Relaxed point defects in Ca2GeO4 (I4/mmm)

Each is one defect in a periodic cell, named by the atoms that it adds and removes. Nearby atoms may have rearranged, and its site needn't be the most stable one. Unless it was free, the lattice is the bulk crystal's, which may come from another functional.

Co in place of one Ge atom (Ca18CoGe8O36, charge -1), relaxed in r2SCAN:
63
Lattice="-5.5955 -5.5955 -5.8532 -5.5955 5.5955 -5.8532 5.5955 -5.5955 -5.8532" pbc="T T T"
O -3.743 -7.445 -13.606
O -3.743 -3.747 -13.602
Ca -1.871 -5.597 -13.412
Ca -5.594 -1.878 -13.411
Ca -1.806 -1.807 -13.393
O -1.865 -7.458 -11.706
O -3.722 -5.598 -11.708
O -0.001 -5.598 -11.7
O -5.595 -3.728 -11.705
Ge -3.727 -3.73 -11.705
O -1.865 -3.736 -11.706
O -7.454 -1.869 -11.713
O -3.738 -1.868 -11.703
O -5.594 -0.002 -11.706
Ge -3.724 -0.003 -11.706
O -1.874 -0.005 -11.704
Ca -1.872 -5.597 -10.002
Ca -5.595 -1.878 -10.002
Ca -9.381 -1.808 -10.022
Ca -1.798 -1.809 -10.021
O 0 -7.46 -9.806
O -3.745 -3.751 -9.809
O 0.002 -3.732 -9.808
O -7.456 -0.008 -9.809
O -3.738 0 -9.807
O 0.003 -0.006 -9.766
O -1.852 -5.593 -7.754
O 1.862 -5.602 -7.753
O -5.593 -1.859 -7.751
O -5.594 1.847 -7.754
O -1.85 -1.855 -7.749
O -1.849 1.845 -7.75
Ca 0.003 -3.723 -7.559
Ca -3.722 -0.005 -7.559
Ca -3.792 -3.792 -7.54
Ca 3.791 -3.795 -7.54
Ca 0 -0.004 -7.546
Ca -3.791 3.791 -7.542
O -3.718 -5.597 -5.86
Ge -1.868 -5.598 -5.855
O -5.595 -3.723 -5.852
O 1.862 -3.732 -5.857
Ge -5.594 -1.873 -5.851
O -3.728 -1.861 -5.851
Ge -1.867 -1.87 -5.853
O 0.001 -1.874 -5.857
Ge 1.869 -1.871 -5.857
Ge -5.595 1.867 -5.854
O -3.728 1.854 -5.856
Ge -1.867 1.865 -5.855
O -5.591 3.717 -5.864
Co -5.593 5.592 -5.855
O -1.858 -3.732 -5.85
O -1.869 -0.003 -5.85
Ca -3.789 -3.796 -4.167
Ca 3.792 -3.797 -4.166
Ca 0.001 -0.004 -4.163
Ca 0.004 -3.724 -4.149
Ca -3.719 -0.004 -4.149
O -1.848 -1.854 -3.957
O 1.849 -1.853 -3.96
O -1.854 1.854 -3.958
O -0.003 0.002 -1.943

Co in place of one Ge atom (Ca18CoGe8O36, charge +1, atomic moments summing to 1.9 μB), loosely relaxed in r2SCAN:
63
Lattice="-5.5955 -5.5955 -5.8532 -5.5955 5.5955 -5.8532 5.5955 -5.5955 -5.8532" pbc="T T T"
O -3.738 -7.449 -13.602
O -3.741 -3.743 -13.601
Ca -1.897 -5.598 -13.414
Ca -5.594 -1.902 -13.413
Ca -1.862 -1.865 -13.406
O -1.859 -7.468 -11.708
O -3.723 -5.599 -11.704
O -0.001 -5.598 -11.7
O -5.594 -3.731 -11.703
Ge -3.727 -3.731 -11.706
O -1.86 -3.727 -11.709
O -7.462 -1.864 -11.712
O -3.728 -1.864 -11.705
Ge -3.741 -0.003 -11.707
O -1.822 -0.005 -11.705
Ca -1.897 -5.598 -10.001
Ca -5.595 -1.9 -10.001
Ca -1.862 -1.868 -10.007
O 0 -7.521 -9.821
O -3.736 -3.742 -9.811
O 0.001 -3.673 -9.823
O -7.515 -0.006 -9.824
O -3.677 0 -9.822
O 0.002 -0.008 -9.829
O -5.596 -5.593 -7.735
O -1.918 -5.595 -7.74
O 1.923 -5.603 -7.739
O -5.593 -1.918 -7.738
O -1.855 -1.858 -7.748
O -5.593 1.91 -7.74
O -1.853 1.85 -7.748
Ca -3.734 -3.736 -7.553
Ca 0.001 -3.7 -7.561
Ca 3.736 -3.737 -7.553
Ca -3.696 -0.003 -7.561
Ca -3.732 3.73 -7.554
Ca 0.001 -0.003 -7.541
O -3.771 -5.598 -5.856
Ge -1.852 -5.599 -5.856
O 0.001 -5.597 -5.855
O -5.594 -3.775 -5.852
O -1.868 -3.737 -5.853
O 1.87 -3.738 -5.86
Ge -5.594 -1.856 -5.852
O -3.734 -1.871 -5.853
Ge -1.866 -1.869 -5.853
O 0.001 -1.872 -5.854
Ge 1.869 -1.87 -5.855
Ge -5.594 1.851 -5.855
O -3.733 1.865 -5.855
Ge -1.865 1.864 -5.854
O -5.592 3.77 -5.862
Co -5.594 5.593 -5.852
O -1.868 -0.003 -5.849
Ca -3.73 -3.734 -4.154
Ca 3.732 -3.734 -4.154
Ca 0.001 -0.003 -4.166
Ca -3.729 3.728 -4.154
Ca 0.004 -3.701 -4.148
Ca -3.693 -0.004 -4.148
O -1.855 -1.862 -3.958
O 1.857 -1.863 -3.96
O -1.859 1.859 -3.959

Co in place of one Ge atom (Ca18CoGe8O36, charge +3, atomic moments summing to 3.6 μB), loosely relaxed in r2SCAN:
63
Lattice="-5.5955 -5.5955 -5.8532 -5.5955 5.5955 -5.8532 5.5955 -5.5955 -5.8532" pbc="T T T"
O -3.73 -3.734 -13.599
Ca -1.875 -5.607 -13.415
Ca -5.602 -1.875 -13.415
Ca -1.875 -1.875 -13.411
O -1.862 -7.465 -11.676
Ge 0.002 -7.441 -11.692
O -3.734 -5.599 -11.724
Ge 0.001 -3.755 -11.693
O -5.595 -3.732 -11.726
Ge -3.728 -3.732 -11.706
O -1.861 -3.734 -11.716
O -7.463 -1.865 -11.673
O -3.728 -1.864 -11.715
Ge -7.439 -0.003 -11.695
Ge -3.75 -0.004 -11.695
O 0.001 -5.598 -11.521
O -5.594 -0.003 -11.536
Ca -1.929 -5.586 -9.991
Ca -5.581 -1.926 -9.989
Ca -1.85 -1.851 -10.024
O 0.003 -0.003 -9.88
O 0.015 -7.632 -9.821
O -7.43 -3.759 -9.81
O -3.74 -3.742 -9.823
O -0.015 -3.564 -9.821
O -7.618 0.014 -9.821
O -3.571 -0.018 -9.821
O -1.798 -5.617 -7.722
O 1.803 -5.583 -7.722
O -1.864 -1.865 -7.745
O 1.883 -1.885 -7.741
O -5.609 -1.795 -7.719
O -5.575 1.789 -7.719
O -1.883 1.88 -7.741
Ca -3.72 -3.724 -7.558
Ca 0.01 -3.727 -7.562
Ca -3.719 0.005 -7.56
Ca 0.001 -0.003 -7.561
Ca 3.707 -3.711 -7.544
Ca -3.702 3.701 -7.546
O -3.766 -5.598 -5.938
O 3.768 -5.599 -5.933
O -5.593 -3.769 -5.942
O -1.866 -3.737 -5.865
O -3.732 -1.866 -5.86
Ge -1.865 -1.869 -5.852
O 0.002 -1.869 -5.872
Ge 1.867 -1.869 -5.857
O -1.857 -0.002 -5.869
Ge -1.864 1.863 -5.857
O -5.595 3.763 -5.943
O 1.87 -3.736 -5.824
O -3.731 1.863 -5.819
Ca 3.76 -3.763 -4.16
Ca -3.743 -3.749 -4.171
Ca 0.003 -0.003 -4.185
Ca -3.759 3.759 -4.162
Ca -0.011 -3.675 -4.137
Ca -3.663 -0.015 -4.137
O -1.853 -1.862 -3.97
O 1.838 -1.843 -3.959
O -0.003 -0.001 -1.923
Co 0.002 -0.002 -0.046

Co in place of one Ge atom (Ca18CoGe8O36, charge -3, atomic moments summing to 2 μB), loosely relaxed in r2SCAN:
63
Lattice="-5.5955 -5.5955 -5.8532 -5.5955 5.5955 -5.8532 5.5955 -5.5955 -5.8532" pbc="T T T"
O -3.744 -7.443 -13.61
O -3.743 -3.747 -13.608
Ca -1.867 -5.598 -13.42
Ca -5.593 -1.877 -13.42
Ca -9.443 -1.746 -13.378
Ca -1.75 -1.75 -13.378
O -1.879 -7.425 -11.705
O -3.731 -5.598 -11.708
O 0 -5.598 -11.698
O -1.878 -3.768 -11.704
O -5.594 -3.738 -11.705
Ge -3.724 -3.727 -11.705
O -7.421 -1.883 -11.716
O -3.771 -1.882 -11.702
O -5.595 -0.002 -11.706
Ge -3.749 -0.003 -11.705
O -1.973 -0.006 -11.703
Ca -1.87 -5.597 -9.995
Ca -5.598 -1.876 -9.993
Ca -1.74 -1.751 -10.036
Ca -9.439 -1.75 -10.036
O 0 -7.4 -9.785
O -3.745 -3.754 -9.803
O 0.006 -3.791 -9.786
O -7.394 -0.01 -9.788
O -3.801 0.001 -9.786
O 0.004 -0.005 -9.625
O -1.789 -5.593 -7.777
O 1.799 -5.602 -7.774
O -1.85 -1.853 -7.755
O -5.593 -1.796 -7.773
O -5.596 1.785 -7.776
O -1.844 1.84 -7.758
Ca 0.002 -3.725 -7.567
Ca -3.723 -0.005 -7.568
Ca 3.847 -3.852 -7.524
Ca -3.848 -3.85 -7.524
Ca 0 -0.003 -7.499
O -3.62 -5.597 -5.86
Ge -1.845 -5.599 -5.856
O 1.829 -3.718 -5.858
O -5.595 -3.624 -5.855
Ge -1.87 -1.873 -5.852
O 0.001 -1.864 -5.857
Ge 1.872 -1.873 -5.855
Ge -5.595 -1.848 -5.852
O -3.715 -1.829 -5.851
Ge -5.594 1.842 -5.856
O -3.714 1.822 -5.859
Ge -1.868 1.867 -5.856
O -5.591 3.618 -5.863
Co -5.595 5.593 -5.854
O -1.825 -3.719 -5.85
O -1.86 -0.003 -5.849
Ca -3.848 -3.854 -4.183
Ca 3.849 -3.853 -4.184
Ca 0.001 -0.004 -4.209
Ca 0.005 -3.726 -4.141
Ca -3.722 -0.003 -4.141
O -1.846 -1.853 -3.95
O 1.847 -1.85 -3.952
O -1.853 1.852 -3.953
O -0.004 0.001 -2.083

Co in place of one Ge atom (Ca18CoGe8O36, charge -2, atomic moments summing to 3 μB), loosely relaxed in r2SCAN:
63
Lattice="-5.5955 -5.5955 -5.8532 -5.5955 5.5955 -5.8532 5.5955 -5.5955 -5.8532" pbc="T T T"
O -3.732 -7.455 -13.6
O -3.723 -3.728 -13.601
Ca -1.865 -5.601 -13.414
Ca -5.596 -1.873 -13.414
Ca -1.784 -1.785 -13.403
O -1.869 -7.448 -11.705
O -3.723 -5.597 -11.708
O -0.002 -5.598 -11.699
O -1.87 -3.751 -11.704
O -5.593 -3.729 -11.707
Ge -3.723 -3.726 -11.706
O -7.444 -1.874 -11.713
O -3.753 -1.873 -11.703
Ge -7.45 -0.004 -11.708
O -5.595 -0.002 -11.705
Ge -3.739 -0.003 -11.706
O -1.938 -0.005 -11.707
Ca -1.866 -5.599 -10
Ca -5.598 -1.873 -9.999
Ca -9.419 -1.771 -10.001
Ca -1.774 -1.782 -10.011
O 0.002 -7.425 -9.794
O 0.004 -3.767 -9.796
O -3.727 -3.735 -9.812
O -7.418 -0.007 -9.796
O -3.773 0 -9.796
O 0.001 -0.008 -9.624
O -5.595 -5.593 -7.938
O -1.818 -5.593 -7.765
O 1.823 -5.603 -7.765
O -5.593 -1.822 -7.763
O -5.598 1.812 -7.765
O -1.867 -1.87 -7.748
O -1.857 1.852 -7.747
Ca -3.815 -3.819 -7.55
Ca 3.826 -3.831 -7.56
Ca 0.003 -3.729 -7.561
Ca -3.728 -0.002 -7.561
Ca -3.826 3.825 -7.56
Ca 0.001 -0.003 -7.497
O -3.655 -5.597 -5.857
O -5.593 -3.658 -5.854
O -1.844 -3.728 -5.851
O 1.851 -3.728 -5.858
Ge -5.595 -1.857 -5.852
Ge -1.871 -1.875 -5.853
O 0 -1.874 -5.856
Ge 1.873 -1.875 -5.855
O -3.723 -1.845 -5.852
O -1.867 -0.004 -5.85
O -3.723 1.843 -5.859
Ge -5.594 1.852 -5.854
Ge -1.87 1.868 -5.855
O -5.592 3.653 -5.863
Ca -3.812 -3.817 -4.158
Ca 0.002 -0.003 -4.212
Ca 3.829 -3.83 -4.148
Ca 0.006 -3.729 -4.147
Ca -3.726 0 -4.147
O -1.867 -1.872 -3.958
O 1.859 -1.863 -3.962
O -1.863 1.861 -3.962
Co 0.001 -0.003 -0.002

Co in place of one Ge atom (Ca18CoGe8O36, atomic moments summing to 1 μB), loosely relaxed in r2SCAN:
63
Lattice="-5.5955 -5.5955 -5.8532 -5.5955 5.5955 -5.8532 5.5955 -5.5955 -5.8532" pbc="T T T"
O -3.732 -3.736 -13.597
Ca -1.88 -5.597 -13.415
Ca -5.593 -1.887 -13.413
Ca -9.363 -1.826 -13.42
Ca -1.827 -1.825 -13.418
O -1.859 -7.479 -11.707
O -3.719 -5.599 -11.707
O -0.001 -5.598 -11.7
O -5.594 -3.724 -11.706
Ge -3.726 -3.73 -11.706
O -1.859 -3.716 -11.706
O -7.475 -1.863 -11.713
O -3.717 -1.863 -11.704
O -5.595 -0.002 -11.706
Ge -3.731 -0.003 -11.706
O -1.83 -0.006 -11.705
Ca -1.88 -5.597 -9.999
Ca -5.594 -1.887 -10
Ca -9.362 -1.826 -9.995
Ca -1.822 -1.826 -9.996
O -0.001 -7.487 -9.814
O -3.734 -3.74 -9.816
O 0.003 -3.706 -9.817
O -7.479 -0.009 -9.818
O -3.713 0.001 -9.817
O 0.003 -0.007 -9.782
O -1.877 -5.594 -7.745
O 1.883 -5.601 -7.743
O -5.593 -1.885 -7.743
O -1.861 -1.864 -7.744
O 1.864 -1.863 -7.745
O -5.594 1.875 -7.745
O -1.859 1.856 -7.745
Ca -3.769 -3.774 -7.565
Ca 3.77 -3.776 -7.566
Ca -0.001 -3.715 -7.561
Ca -3.714 -0.005 -7.562
Ca 0.002 -0.003 -7.551
O -3.763 -5.597 -5.858
Ge -1.863 -5.598 -5.855
O -5.594 -3.764 -5.852
O -1.879 -3.738 -5.851
O 1.883 -3.739 -5.857
Ge -5.594 -1.866 -5.852
O -3.734 -1.881 -5.851
Ge -1.867 -1.871 -5.853
O 0.002 -1.879 -5.856
Ge 1.87 -1.871 -5.855
O -1.872 -0.003 -5.851
Ge -5.594 1.86 -5.855
O -3.734 1.875 -5.856
Ge -1.867 1.865 -5.854
O -5.592 3.758 -5.863
Co -5.594 5.593 -5.855
Ca 0.002 -0.003 -4.157
Ca -3.769 -3.777 -4.143
Ca 3.77 -3.776 -4.142
Ca 0.002 -3.715 -4.148
Ca -3.712 -0.004 -4.146
O -1.858 -1.864 -3.963
O 1.861 -1.866 -3.964
O -1.864 1.864 -3.964
O -0.001 0.002 -1.927

Co in place of one Ge atom (Ca18CoGe8O36, charge +2, atomic moments summing to 2.7 μB), relaxed in r2SCAN:
63
Lattice="-5.5955 -5.5955 -5.8532 -5.5955 5.5955 -5.8532 5.5955 -5.5955 -5.8532" pbc="T T T"
O -3.734 -7.454 -13.599
O -3.735 -3.739 -13.598
Ca -1.896 -5.598 -13.416
Ca -5.594 -1.901 -13.415
Ca -1.857 -1.86 -13.398
O -1.859 -7.467 -11.708
O -3.721 -5.598 -11.703
O 0 -5.598 -11.7
O -5.594 -3.729 -11.703
Ge -3.726 -3.73 -11.706
O -1.859 -3.728 -11.708
O -7.461 -1.863 -11.711
O -3.728 -1.863 -11.705
Ge -7.449 -0.003 -11.708
Ge -3.74 -0.003 -11.708
O -1.817 -0.004 -11.706
Ca -1.895 -5.598 -9.998
Ca -5.595 -1.898 -9.998
Ca -1.855 -1.861 -10.016
O 0 -7.522 -9.824
O -3.732 -3.737 -9.814
O 0.001 -3.672 -9.825
O -7.516 -0.005 -9.826
O -3.675 0 -9.825
O 0.002 -0.008 -9.824
O -5.595 -5.593 -7.74
O -1.92 -5.596 -7.737
O 1.924 -5.602 -7.737
O -5.592 -1.92 -7.735
O -1.859 -1.862 -7.745
O -5.593 1.912 -7.737
O -1.856 1.854 -7.745
Ca 0 -3.702 -7.563
Ca -3.698 -0.003 -7.563
Ca -3.739 -3.741 -7.544
Ca 3.741 -3.742 -7.545
Ca 0.002 -0.003 -7.545
Ca -3.737 3.735 -7.546
O -3.776 -5.598 -5.855
O 0.001 -5.597 -5.855
O -5.594 -3.78 -5.853
O -1.867 -3.738 -5.853
O 1.869 -3.738 -5.86
Ge -5.594 -1.857 -5.853
O -3.734 -1.87 -5.853
Ge -1.867 -1.871 -5.853
O 0.001 -1.874 -5.854
Ge 1.87 -1.871 -5.855
Ge -5.594 1.852 -5.854
O -3.734 1.864 -5.855
Ge -1.866 1.865 -5.854
O -5.593 3.775 -5.861
Co -5.594 5.593 -5.853
O -1.87 -0.003 -5.85
Ca -3.736 -3.74 -4.162
Ca 3.739 -3.74 -4.162
Ca 0.002 -0.003 -4.163
Ca -3.736 3.735 -4.163
Ca 0.003 -3.703 -4.146
Ca -3.696 -0.003 -4.145
O -1.86 -1.866 -3.961
O 1.861 -1.868 -3.963
O -1.863 1.862 -3.961
